Relaxed point defects in LiTe2Al3As6In4 (P-4m2)

Each is one defect in a periodic cell, named by the atoms that it adds and removes. Nearby atoms may have rearranged, and its site needn't be the most stable one. Unless it was free, the lattice is the bulk crystal's, which may come from another functional.

One Te vacancy (Al24As48In32Li8Te15), relaxed in r2SCAN+rVV10:
127
Lattice="8.4058 8.4058 0 -8.4058 8.4058 0 0 0 24.3891" pbc="T T T"
Li 0 8.357 0.034
Li 0 12.658 0.034
Li -4.208 8.461 0.057
Li 4.208 8.461 0.057
Li -4.208 12.553 0.057
Li 4.208 12.553 0.057
Te 0 6.174 1.695
Te -4.203 6.304 1.705
Te 4.203 6.304 1.705
Te 0 10.507 1.698
Te 0 14.841 1.695
Te -4.512 10.507 1.791
Te 4.512 10.507 1.791
Al -2.222 10.507 3.219
Al 2.222 10.507 3.219
Al -1.55 2.101 3.295
Al 1.55 2.101 3.295
Al -6.302 6.333 3.292
Al -2.103 6.275 3.292
Al 2.103 6.275 3.292
Al 6.302 6.333 3.292
As -2.043 4.188 4.616
As 2.043 4.188 4.616
As -6.362 8.42 4.616
As -2.113 8.413 4.563
As 2.113 8.413 4.563
As 6.362 8.42 4.616
As -2.113 12.602 4.563
As 2.113 12.602 4.563
In -4.219 8.427 6.142
In 0 8.43 6.138
In 4.219 8.427 6.142
In -4.219 12.588 6.142
In 0 12.584 6.138
In 4.219 12.588 6.142
In 0 4.273 6.249
In 0 16.742 6.249
As 0 2.101 7.73
As -4.203 6.304 7.692
As 4.203 6.304 7.692
As -4.205 10.507 7.727
As 0 10.507 7.723
As 4.205 10.507 7.727
As 0 6.374 7.768
As 0 14.64 7.768
In -2.094 2.101 9.287
In 2.094 2.101 9.287
In -6.282 6.287 9.288
In -2.124 6.321 9.288
In 2.124 6.321 9.288
In 6.282 6.287 9.288
In -2.103 10.507 9.282
In 2.103 10.507 9.282
As -2.105 4.209 10.858
As 2.105 4.209 10.858
As -6.301 8.4 10.858
As -2.109 8.414 10.873
As 2.109 8.414 10.873
As 6.301 8.4 10.858
As -2.109 12.6 10.873
As 2.109 12.6 10.873
Al -4.198 4.199 12.194
Al 0 4.208 12.179
Al 4.198 4.199 12.194
Al -4.208 8.409 12.194
Al 0 8.407 12.187
Al 4.208 8.409 12.194
Al 0 12.608 12.187
Al 0 16.807 12.179
As 0 2.101 13.505
As -4.203 6.304 13.515
As 0 6.305 13.511
As 4.203 6.304 13.515
As -4.209 10.507 13.523
As 0 10.507 13.516
As 4.209 10.507 13.523
As 0 14.71 13.511
In -2.094 2.101 15.093
In 2.094 2.101 15.093
In -6.305 6.304 15.088
In -2.101 6.304 15.088
In 2.101 6.304 15.088
In 6.305 6.304 15.088
In -2.102 10.507 15.091
In 2.102 10.507 15.091
As -2.101 4.206 16.652
As 2.101 4.206 16.652
As -6.305 8.403 16.652
As -2.099 8.404 16.65
As 2.099 8.404 16.65
As 6.305 8.403 16.652
As -2.099 12.611 16.65
As 2.099 12.611 16.65
In -4.205 4.206 18.206
In 0 4.209 18.208
In 4.205 4.206 18.206
In -4.2 8.402 18.206
In 0 8.407 18.211
In 4.2 8.402 18.206
In 0 12.608 18.211
In 0 16.805 18.208
As 0 2.101 19.779
As -4.203 6.304 19.795
As 0 6.307 19.795
As 4.203 6.304 19.795
As -4.193 10.507 19.78
As 0 10.507 19.791
As 4.193 10.507 19.78
As 0 14.708 19.795
Al -2.1 6.314 21.124
Al 2.1 6.314 21.124
Al -6.297 10.507 21.093
Al -2.097 10.507 21.123
Al 2.097 10.507 21.123
Al 6.297 10.507 21.093
Al -2.1 14.701 21.124
Al 2.1 14.701 21.124
Te -2.119 4.189 22.691
Te 2.119 4.189 22.691
Te -6.287 8.419 22.691
Te -2.106 8.409 22.708
Te 2.106 8.409 22.708
Te 6.287 8.419 22.691
Te -2.106 12.605 22.708
Te 2.106 12.605 22.708
Li 0 0.079 24.347
Li 0 4.124 24.347
